Relaxed structures from a DFT study of these cases:
- N on Si's site with added H near the interface of Al2O3 on Si(001)
- N on Si's site near the interface of Al2O3 on Si(001)

They can include metastable forms and reference structures, such as a clean host or a free molecule. Learned potentials proposed many of the starting structures, and made any amorphous part.

A periodic cell (Al54H5O93Si104, net moment 1 μB), relaxed in r2SCAN:
256
Lattice="10.8885 0 0 0 10.8885 0 0.0498 0.3116 31.9149" pbc="T T T"
O 1.438 4.255 0.03
O 4.024 7.105 0.103
Si 8.352 2.585 0.533
Si 0.224 5.308 0.516
Si 5.096 5.933 0.527
Si 5.998 10.446 0.478
Si 7.727 8.776 0.632
Si 10.683 0.448 0.676
Si 2.55 3.2 0.689
Si 3.033 8.27 0.706
Si 6.859 1.346 1.839
Si 9.533 4.18 1.848
Si 1.369 6.977 1.794
Si 6.79 6.99 1.833
Si 1.414 1.565 1.95
Si 9.481 9.707 1.882
Si 4.092 4.353 1.975
Si 4.299 9.713 1.977
Si 5.503 2.85 3.143
Si 2.829 0.173 3.226
Si 8.189 5.603 3.154
Si 0.023 8.324 3.169
Si 8.196 0.147 3.35
Si 10.853 2.867 3.288
Si 2.693 5.676 3.296
Si 5.53 8.309 3.346
Si 6.847 4.219 4.537
Si 1.409 9.688 4.545
Si 4.151 1.549 4.594
Si 1.336 4.263 4.598
Si 4.091 7.002 4.634
Si 9.543 6.966 4.557
Si 9.556 1.511 4.681
Si 6.87 9.653 4.707
Si 2.695 2.87 5.898
Si 5.499 5.628 5.886
Si 0.066 0.134 5.962
Si 5.477 0.166 5.992
Si 8.188 2.902 5.98
Si 10.896 5.623 5.966
Si 8.237 8.288 6.012
Si 2.737 8.351 5.975
Si 3.876 4.478 7.077
Si 1.409 1.502 7.337
Si 6.911 1.461 7.346
Si 9.561 4.247 7.34
Si 6.844 6.924 7.342
Si 1.369 6.994 7.333
Si 4.111 9.683 7.344
Si 9.617 9.658 7.341
H 4.806 3.533 7.993
Si 2.756 0.137 8.706
Si 8.267 0.115 8.697
Si 0.033 2.859 8.688
Si 2.72 5.649 8.692
Si 8.214 5.588 8.711
Si 0.049 8.333 8.714
Si 5.486 8.306 8.688
Si 5.734 2.63 8.949
Si 1.408 4.22 10.031
Si 6.878 9.654 10.045
Si 4.112 1.441 10.104
Si 9.584 1.494 10.096
Si 6.921 4.236 10.136
Si 4.146 6.934 10.068
Si 9.573 6.974 10.057
Si 1.405 9.669 10.099
Si 5.537 0.133 11.407
Si 2.753 2.846 11.393
Si 0.054 5.603 11.374
Si 5.539 5.601 11.45
Si 2.772 8.281 11.426
Si 8.218 8.306 11.446
Si 0.043 0.13 11.482
Si 8.221 2.84 11.486
Si 4.173 4.162 12.704
Si 9.58 4.276 12.741
Si 4.198 9.644 12.706
Si 1.421 1.504 12.818
Si 1.392 6.919 12.788
Si 6.846 1.464 12.858
Si 6.916 6.947 12.865
Si 9.53 9.668 12.86
Si 2.832 5.505 14.017
Si 10.874 2.923 14.085
Si 5.542 8.386 14.131
Si 2.869 10.971 14.07
Si 5.46 2.843 14.178
Si 8.288 5.553 14.24
Si 10.886 8.261 14.175
Si 8.164 11.017 14.297
Si 4.155 6.945 15.285
Si 1.465 4.179 15.388
Si 1.443 9.661 15.378
Si 9.512 1.643 15.539
Si 6.838 4.177 15.544
Si 4.109 1.454 15.569
Si 9.604 6.929 15.697
Si 6.775 9.663 15.736
Si 0.473 0.592 16.433
Si 2.175 2.27 16.59
Si 2.677 8.125 16.628
Si 5.696 5.877 16.663
Si 0.525 5.793 16.77
Si 7.977 8.08 17.046
Si 5.596 0.415 17.107
Si 7.961 2.714 17.055
O 1.575 7.008 17.182
O 6.857 6.88 17.31
O 6.969 1.369 17.521
H 4.91 5.323 17.781
O 3.602 8.716 17.8
H 0.156 0.299 17.86
O 0.431 5.024 18.214
O 2.217 2.343 18.253
O 8.523 8.736 18.413
O 8.286 3.343 18.483
O 5.191 0.367 18.744
Al 1.62 0.843 19.294
Al 1.077 3.62 19.255
O 1.519 10.018 19.284
Al 7.026 0.881 19.419
Al 3.744 8.266 19.46
O 8.788 0.606 19.608
O 2.52 4.669 19.584
O 5.447 7.62 19.593
O 0.349 2.047 19.681
O 5.443 4.692 19.833
Al 1.177 6.044 19.753
O 7.936 5.616 19.862
Al 8.655 9.633 19.942
Al 6.273 6.161 20.025
O 2.264 7.468 20.009
O 10.706 7.202 20.096
Al 7.63 3.779 20.151
O 6.587 2.29 20.325
O 6.913 10.16 20.326
Al 0.872 8.775 20.36
Al 4.441 11.086 20.431
O 2.896 1.039 20.523
Al 9.837 1.603 20.63
Al 3.921 4.424 20.571
O 0.304 4.673 20.586
Al 9.134 6.633 20.706
O 4.293 9.389 20.716
O 10.185 9.626 20.805
Al 6.037 8.701 20.983
O 8.093 8.108 21.094
O 9.078 3.135 21.165
O 4.144 3.032 21.627
O 6.115 6.627 21.779
O 5.235 0.727 21.935
O 10.625 0.931 22.043
O 3.42 5.495 21.998
Al 2.823 1.905 22.067
Al 5.859 2.497 22.071
O 6.938 4.057 22.057
Al 10.448 4.435 22.149
O 1.392 9.21 22.114
O 9.097 5.691 22.235
O 1.535 3.112 22.38
Al 10.655 10.035 22.517
Al 4.663 6.467 22.749
O 6.231 9.135 22.749
O 7.377 1.669 22.914
Al 8.22 8.445 22.896
Al 6.68 10.929 22.916
Al 8.336 3.118 22.975
Al 2.185 4.645 22.972
O 0.732 5.604 23.061
Al 7.234 5.575 23.099
O 10.009 8.304 23.181
O 2.188 0.891 23.341
O 3.993 7.962 23.266
O 8.367 10.219 23.251
O 10.08 3.169 23.449
Al 2.44 8.77 23.413
Al 0.437 1.807 23.513
Al 10.916 6.992 23.95
O 5.299 2.73 23.967
O 5.498 5.569 23.982
O 7.667 7.146 23.961
O 10.764 10.82 24.245
O 7.961 4.347 24.311
Al 4.993 9.177 24.281
O 3.003 4.128 24.423
O 5.748 10.827 24.509
O 1.476 7.842 24.578
Al 4.762 4.206 24.707
O 3.216 9.759 24.728
Al 9.148 10.488 24.838
Al 2.16 0.447 25.094
Al 5.085 1.423 25.092
O 1.049 2.059 25.299
O 10.256 6.165 25.359
Al 8.877 5.066 25.593
Al 7.408 7.679 25.648
O 5.719 8.286 25.648
O 3.458 1.58 25.708
O 8.558 9.052 25.7
Al 2.32 3.169 25.852
O 8.574 0.62 26.182
Al 2.012 8.444 26.2
O 7.723 6.097 26.445
O 1.445 10.225 26.436
O 4.497 4.347 26.484
O 1.853 4.923 26.538
O 5.885 2.025 26.561
O 9.881 4.229 26.809
O 3.478 7.44 26.759
Al 0.288 5.751 26.913
Al 3.393 5.707 27.06
Al 7.367 1.378 27.169
O 0.809 7.527 27.184
Al 5.191 8.112 27.416
Al 8.233 9.756 27.363
O 2.731 2.902 27.735
Al 4.728 2.868 27.673
O 7.258 8.292 27.681
Al 0.411 10.867 27.736
Al 9.68 2.984 27.99
O 9.943 9.727 27.957
O 7.968 2.658 28.167
Al 7.618 6.591 28.171
O 7.057 10.894 28.206
O 10.618 1.524 28.332
O 5.66 6.547 28.264
O 4.686 9.432 28.372
O 9.443 6.886 28.52
Al 10.648 8.135 28.482
O 0.522 5.23 28.68
O 4.429 1.358 28.765
O 3.319 5.285 28.844
Al 2.701 1.546 28.944
Al 1.911 4.198 28.88
O 1.796 10.944 28.929
O 5.602 3.781 28.951
Al 5.457 10.762 29.107
O 7.961 5.229 29.295
Al 5.004 5.404 29.414
Al 7.284 3.64 29.519
Al 9.816 5.413 29.611
O 9.907 3.52 29.68
O 1.646 2.694 29.896
O 0.563 8.582 29.891
Al 10.848 2.078 30.177
Al 1.397 9.948 30.371
O 5.713 10.935 30.823
O 0.385 0.432 31.028
O 5.521 5.563 31.034
O 7.519 3.145 31.137
O 10.288 6.03 31.157
H 8.202 8.711 31.163
H 3.423 2.888 31.53
O 2.626 9.632 31.488
O 9.776 1.992 31.876

A periodic cell (Al54H5O93Si104, charge -1), relaxed in r2SCAN:
256
Lattice="10.8885 0 0 0 10.8885 0 0.0498 0.3116 31.9149" pbc="T T T"
O 1.452 4.244 0.003
O 4.047 7.1 0.091
Si 0.242 5.298 0.518
Si 5.11 5.925 0.535
Si 6 10.434 0.491
Si 8.372 2.58 0.551
Si 7.73 8.768 0.637
Si 10.696 0.438 0.69
Si 2.561 3.196 0.692
Si 3.052 8.259 0.703
Si 6.865 1.34 1.831
Si 1.385 6.969 1.786
Si 6.804 6.979 1.846
Si 9.569 4.171 1.872
Si 9.49 9.694 1.883
Si 1.431 1.556 1.958
Si 4.106 4.348 1.979
Si 4.306 9.688 1.999
Si 5.514 2.836 3.142
Si 2.838 0.164 3.239
Si 8.207 5.595 3.167
Si 0.041 8.313 3.161
Si 8.199 0.141 3.343
Si 0.007 2.864 3.328
Si 2.708 5.678 3.3
Si 5.539 8.279 3.378
Si 6.852 4.219 4.54
Si 1.409 9.677 4.546
Si 4.152 1.549 4.599
Si 1.376 4.284 4.638
Si 9.56 6.965 4.562
Si 9.544 1.514 4.681
Si 4.102 6.967 4.681
Si 6.881 9.652 4.716
Si 0.032 0.111 5.934
Si 2.788 2.933 5.932
Si 5.499 5.569 5.948
Si 5.482 0.168 5.99
Si 8.19 2.907 5.986
Si 10.897 5.622 5.982
Si 8.245 8.284 6.015
Si 2.742 8.35 5.982
H 2.668 0.322 6.251
Si 1.612 1.318 7.155
Si 4.138 4.244 7.326
Si 6.857 6.917 7.342
Si 1.404 6.966 7.341
Si 4.091 9.711 7.335
Si 9.599 9.671 7.345
Si 6.855 1.518 7.353
Si 9.583 4.225 7.36
Si 0.108 2.782 8.588
Si 8.241 0.151 8.7
Si 5.476 2.878 8.696
Si 2.774 5.588 8.69
Si 8.22 5.579 8.708
Si 0.063 8.33 8.713
Si 5.484 8.304 8.662
Si 2.778 0.114 8.781
Si 1.382 4.197 9.995
Si 9.575 6.976 10.049
Si 6.867 9.658 10.03
Si 4.133 1.512 10.066
Si 9.603 1.528 10.058
Si 6.854 4.221 10.065
Si 4.144 6.94 10.061
Si 1.393 9.664 10.129
Si 5.539 0.171 11.374
Si 8.192 2.843 11.429
Si 2.739 2.857 11.383
Si 0.058 5.596 11.356
Si 5.538 5.605 11.437
Si 2.768 8.276 11.432
Si 8.215 8.318 11.434
Si 0.019 0.144 11.475
Si 4.162 4.174 12.695
Si 9.545 4.285 12.702
Si 4.187 9.682 12.675
Si 1.406 1.517 12.807
Si 6.846 1.477 12.841
Si 1.383 6.915 12.786
Si 6.906 6.96 12.851
Si 9.52 9.679 12.854
Si 2.827 5.512 14.018
Si 10.845 2.937 14.06
Si 5.53 8.414 14.105
Si 2.855 10.986 14.062
Si 5.452 2.852 14.164
Si 8.276 5.564 14.226
Si 10.879 8.269 14.166
Si 8.155 0.141 14.289
Si 4.151 6.968 15.27
Si 1.444 4.186 15.371
Si 1.436 9.667 15.372
Si 9.503 1.654 15.534
Si 6.827 4.189 15.536
Si 4.101 1.466 15.562
Si 9.597 6.936 15.689
Si 6.766 9.673 15.725
Si 0.468 0.603 16.421
Si 2.164 2.282 16.575
Si 2.67 8.133 16.623
Si 5.689 5.896 16.651
Si 0.518 5.801 16.762
Si 7.951 2.725 17.047
Si 7.97 8.09 17.037
Si 5.586 0.421 17.097
O 1.573 7.011 17.185
O 6.85 6.892 17.317
O 6.959 1.378 17.522
H 4.889 5.358 17.77
O 3.588 8.725 17.805
H 0.163 0.323 17.856
O 2.199 2.356 18.244
O 0.427 5.034 18.213
O 8.512 8.743 18.413
O 8.273 3.345 18.484
O 5.187 0.371 18.744
Al 1.073 3.625 19.245
Al 1.609 0.851 19.279
O 1.506 10.025 19.294
Al 7.017 0.887 19.408
Al 3.73 8.272 19.46
O 8.78 0.61 19.609
O 2.515 4.674 19.585
O 5.432 7.622 19.603
O 0.342 2.055 19.686
Al 1.168 6.048 19.742
O 5.442 4.691 19.834
O 7.929 5.618 19.864
Al 8.645 9.637 19.939
Al 6.267 6.164 20.022
O 2.254 7.473 20.015
Al 7.618 3.78 20.146
O 10.697 7.206 20.096
O 6.579 2.289 20.328
O 6.906 10.167 20.332
Al 4.434 0.206 20.423
Al 0.861 8.778 20.361
O 2.888 1.048 20.513
Al 9.829 1.607 20.628
Al 3.917 4.426 20.569
O 0.299 4.678 20.584
Al 9.126 6.636 20.705
O 4.282 9.398 20.715
O 10.172 9.626 20.811
Al 6.024 8.71 20.981
O 8.083 8.109 21.096
O 9.069 3.139 21.164
O 4.137 3.035 21.629
O 6.112 6.62 21.782
O 5.222 0.73 21.936
O 10.614 0.934 22.045
O 3.415 5.495 21.998
Al 2.816 1.904 22.062
Al 5.852 2.498 22.072
O 6.93 4.056 22.061
Al 10.441 4.437 22.144
O 1.382 9.213 22.119
O 9.091 5.694 22.235
O 1.527 3.111 22.379
Al 10.646 10.037 22.52
Al 4.658 6.466 22.75
O 6.219 9.136 22.749
O 7.371 1.667 22.913
Al 8.214 8.444 22.896
Al 6.671 10.93 22.913
Al 8.329 3.119 22.973
Al 2.18 4.643 22.97
O 0.727 5.603 23.062
Al 7.227 5.576 23.099
O 10.002 8.303 23.185
O 2.182 0.891 23.34
O 3.986 7.961 23.267
O 8.357 10.217 23.253
O 10.074 3.171 23.447
Al 2.433 8.771 23.414
Al 0.432 1.81 23.512
O 5.298 2.729 23.972
O 5.491 5.569 23.986
Al 10.91 6.989 23.952
O 7.659 7.147 23.962
O 10.753 10.823 24.247
O 7.956 4.348 24.311
Al 4.987 9.177 24.282
O 3.001 4.119 24.417
O 5.742 10.828 24.51
O 1.47 7.843 24.578
Al 4.756 4.204 24.71
O 3.211 9.76 24.727
Al 9.137 10.491 24.841
Al 2.154 0.45 25.096
Al 5.082 1.424 25.099
O 1.047 2.062 25.297
O 10.25 6.161 25.361
Al 8.874 5.06 25.598
O 5.713 8.284 25.648
O 3.453 1.58 25.714
Al 7.403 7.677 25.652
O 8.551 9.053 25.7
Al 2.315 3.175 25.859
O 8.562 0.62 26.184
Al 2.006 8.441 26.202
O 7.719 6.093 26.446
O 1.439 10.224 26.436
O 4.488 4.344 26.486
O 1.851 4.931 26.516
O 5.883 2.026 26.568
O 9.878 4.22 26.812
O 3.473 7.437 26.762
Al 0.288 5.744 26.914
Al 3.382 5.702 27.068
Al 7.362 1.378 27.182
O 0.805 7.523 27.181
Al 5.185 8.108 27.418
Al 8.228 9.754 27.367
O 2.723 2.909 27.746
Al 4.724 2.868 27.681
O 7.257 8.285 27.679
Al 0.412 10.859 27.75
Al 9.682 2.977 28.001
O 9.937 9.72 27.954
O 7.968 2.654 28.181
Al 7.618 6.585 28.173
O 7.053 10.889 28.212
O 10.615 1.514 28.34
O 5.657 6.544 28.265
O 4.685 9.434 28.364
O 9.446 6.878 28.516
Al 10.645 8.131 28.482
O 0.53 5.225 28.677
O 4.427 1.356 28.766
Al 1.91 4.194 28.929
O 3.317 5.283 28.852
O 1.803 10.937 28.929
Al 2.698 1.542 28.951
O 5.601 3.781 28.954
Al 5.451 10.756 29.12
O 7.965 5.224 29.292
Al 5.004 5.405 29.425
Al 7.282 3.64 29.536
Al 9.82 5.407 29.619
O 9.919 3.518 29.682
O 1.644 2.679 29.908
O 0.57 8.585 29.879
Al 10.844 2.069 30.201
Al 1.409 9.942 30.381
O 5.702 10.922 30.832
O 0.398 0.422 31.034
O 5.539 5.556 31.035
O 7.547 3.159 31.149
O 10.301 6.024 31.156
H 8.195 8.7 31.164
H 3.432 2.885 31.528
O 2.656 9.615 31.469
O 9.793 1.986 31.872

A periodic cell (Al54H5O93Si104, charge -1), relaxed in r2SCAN:
256
Lattice="10.8885 0 0 0 10.8885 0 0.0498 0.3116 31.9149" pbc="T T T"
O 1.458 4.238 0.005
O 4.048 7.093 0.088
Si 0.248 5.292 0.522
Si 5.115 5.92 0.532
Si 6.005 10.43 0.494
Si 8.376 2.574 0.554
Si 7.731 8.762 0.629
Si 10.704 0.431 0.685
Si 2.568 3.186 0.687
Si 3.055 8.248 0.71
Si 6.872 1.335 1.841
Si 1.39 6.957 1.802
Si 6.811 6.971 1.841
Si 9.577 4.161 1.875
Si 9.497 9.685 1.866
Si 1.441 1.545 1.956
Si 4.111 4.339 1.969
Si 4.315 9.677 2
Si 5.512 2.837 3.144
Si 2.849 0.151 3.239
Si 8.214 5.587 3.166
Si 0.038 8.315 3.161
Si 8.223 0.132 3.339
Si 0.019 2.853 3.328
Si 2.717 5.653 3.305
Si 5.551 8.269 3.378
Si 6.86 4.21 4.541
Si 1.419 9.664 4.545
Si 4.167 1.531 4.601
Si 9.57 6.954 4.562
Si 9.574 1.496 4.689
Si 1.395 4.249 4.652
Si 4.121 6.939 4.674
Si 6.917 9.632 4.704
Si 0.084 0.118 5.964
Si 5.547 0.173 5.956
Si 2.781 2.868 5.967
Si 8.202 2.894 5.979
Si 0.023 5.609 5.976
Si 5.511 5.557 5.955
Si 2.731 8.296 5.953
Si 8.258 8.266 6.021
H 2.941 10.942 6.254
Si 3.934 9.876 7.17
Si 1.445 1.474 7.32
Si 4.134 4.23 7.323
Si 9.556 4.251 7.347
Si 1.401 6.954 7.346
Si 9.61 9.671 7.341
Si 6.869 1.52 7.355
Si 6.83 6.942 7.356
Si 5.409 8.378 8.588
Si 8.235 0.139 8.7
Si 0.036 2.857 8.661
Si 5.475 2.877 8.695
Si 2.785 5.593 8.691
Si 8.201 5.597 8.708
Si 0.062 8.329 8.714
Si 2.728 0.158 8.78
Si 1.397 4.227 10.022
Si 4.159 6.97 10.035
Si 9.564 6.984 10.05
Si 6.836 9.643 10.004
Si 4.125 1.517 10.065
Si 9.574 1.511 10.081
Si 6.845 4.229 10.065
Si 1.385 9.67 10.13
Si 5.533 0.167 11.362
Si 2.742 2.861 11.394
Si 8.176 2.854 11.437
Si 0.045 5.613 11.366
Si 5.526 5.621 11.427
Si 2.77 8.279 11.422
Si 8.197 8.329 11.425
Si 10.902 0.141 11.487
Si 4.16 4.188 12.696
Si 9.539 4.289 12.707
Si 4.183 9.686 12.672
Si 1.402 1.52 12.811
Si 6.831 1.477 12.838
Si 1.382 6.929 12.785
Si 6.901 6.965 12.846
Si 9.505 9.679 12.856
Si 2.821 5.521 14.017
Si 10.84 2.941 14.062
Si 5.525 8.418 14.103
Si 2.852 10.987 14.062
Si 5.444 2.859 14.163
Si 8.269 5.57 14.226
Si 10.872 8.275 14.167
Si 8.145 0.145 14.289
Si 4.145 6.974 15.27
Si 1.44 4.191 15.371
Si 1.431 9.671 15.374
Si 9.496 1.657 15.533
Si 6.822 4.192 15.536
Si 4.098 1.47 15.562
Si 9.592 6.94 15.69
Si 6.759 9.675 15.726
Si 0.463 0.607 16.422
Si 2.16 2.285 16.574
Si 5.682 5.899 16.649
Si 2.666 8.138 16.624
Si 0.514 5.805 16.762
Si 7.947 2.728 17.046
Si 7.964 8.092 17.038
Si 5.583 0.425 17.098
O 1.57 7.014 17.187
O 6.843 6.894 17.317
O 6.956 1.381 17.522
H 4.885 5.355 17.766
O 3.586 8.727 17.805
H 0.159 0.327 17.856
O 2.196 2.358 18.243
O 0.425 5.036 18.213
O 8.507 8.745 18.413
O 8.273 3.346 18.483
O 5.186 0.373 18.744
Al 1.071 3.627 19.245
Al 1.608 0.853 19.279
O 1.504 10.027 19.293
Al 7.015 0.889 19.408
Al 3.73 8.274 19.46
O 8.778 0.611 19.609
O 2.514 4.675 19.584
O 5.431 7.625 19.602
O 0.342 2.056 19.686
Al 1.167 6.051 19.742
O 5.439 4.694 19.833
O 7.928 5.62 19.863
Al 8.644 9.639 19.94
Al 6.266 6.166 20.02
O 2.252 7.475 20.015
Al 7.619 3.782 20.146
O 10.695 7.208 20.096
O 6.578 2.292 20.327
O 6.905 10.169 20.334
Al 4.433 0.206 20.424
Al 0.86 8.781 20.361
O 2.888 1.05 20.513
Al 9.829 1.608 20.629
Al 3.915 4.428 20.569
O 0.298 4.68 20.584
Al 9.125 6.638 20.704
O 4.281 9.399 20.717
O 10.171 9.628 20.811
Al 6.024 8.71 20.982
O 8.082 8.111 21.096
O 9.069 3.141 21.165
O 4.136 3.037 21.629
O 6.111 6.622 21.781
O 5.221 0.732 21.937
O 10.613 0.935 22.045
O 3.414 5.497 21.998
Al 2.816 1.905 22.062
Al 5.851 2.5 22.072
O 6.93 4.058 22.06
Al 10.441 4.439 22.144
O 1.381 9.214 22.118
O 9.09 5.696 22.235
O 1.527 3.112 22.379
Al 10.645 10.039 22.52
Al 4.658 6.467 22.749
O 6.219 9.137 22.75
O 7.371 1.669 22.912
Al 8.213 8.445 22.897
Al 6.671 10.931 22.913
Al 8.329 3.12 22.973
Al 2.18 4.644 22.971
O 0.726 5.604 23.062
Al 7.227 5.577 23.099
O 10.002 8.304 23.185
O 2.182 0.892 23.339
O 3.986 7.962 23.267
O 8.357 10.219 23.254
O 10.074 3.173 23.448
Al 2.433 8.772 23.413
Al 0.432 1.812 23.512
O 5.299 2.73 23.972
O 5.491 5.57 23.985
Al 10.91 6.99 23.952
O 7.659 7.149 23.963
O 10.754 10.823 24.247
O 7.956 4.349 24.311
Al 4.987 9.178 24.282
O 3.002 4.12 24.418
O 5.742 10.829 24.51
O 1.471 7.843 24.577
Al 4.757 4.206 24.709
O 3.211 9.761 24.727
Al 9.138 10.491 24.841
Al 2.154 0.45 25.096
Al 5.083 1.425 25.099
O 1.048 2.063 25.296
O 10.251 6.16 25.36
Al 8.875 5.059 25.597
O 5.714 8.285 25.649
O 3.454 1.58 25.712
Al 7.404 7.678 25.653
O 8.552 9.053 25.7
Al 2.317 3.174 25.858
O 8.562 0.62 26.184
Al 2.007 8.442 26.201
O 7.721 6.093 26.446
O 1.44 10.224 26.436
O 4.491 4.345 26.486
O 1.852 4.93 26.518
O 5.884 2.026 26.567
O 9.879 4.219 26.811
O 3.474 7.438 26.763
Al 0.289 5.744 26.914
Al 3.385 5.703 27.067
Al 7.363 1.378 27.183
O 0.805 7.522 27.179
Al 5.187 8.109 27.42
Al 8.23 9.754 27.367
O 2.728 2.908 27.744
Al 4.726 2.868 27.681
O 7.258 8.285 27.679
Al 0.415 10.858 27.752
Al 9.683 2.977 28.001
O 9.939 9.72 27.954
O 7.97 2.654 28.182
Al 7.621 6.585 28.174
O 7.055 10.889 28.213
O 10.617 1.514 28.339
O 5.659 6.543 28.264
O 4.688 9.433 28.369
O 9.447 6.879 28.519
Al 10.647 8.13 28.481
O 0.531 5.225 28.677
O 4.43 1.356 28.767
Al 1.912 4.194 28.925
O 3.319 5.282 28.852
O 1.808 10.936 28.929
Al 2.701 1.542 28.951
O 5.605 3.78 28.954
Al 5.455 10.757 29.124
O 7.968 5.223 29.294
Al 5.006 5.404 29.424
Al 7.285 3.639 29.539
Al 9.823 5.407 29.621
O 9.921 3.518 29.683
O 1.645 2.679 29.904
O 0.576 8.584 29.875
Al 10.846 2.069 30.2
Al 1.414 9.939 30.38
O 5.705 10.925 30.835
O 0.404 0.422 31.029
O 5.546 5.555 31.032
O 7.55 3.155 31.152
O 10.308 6.02 31.161
H 8.192 8.698 31.154
H 3.434 2.877 31.518
O 2.647 9.607 31.484
O 9.796 1.98 31.872
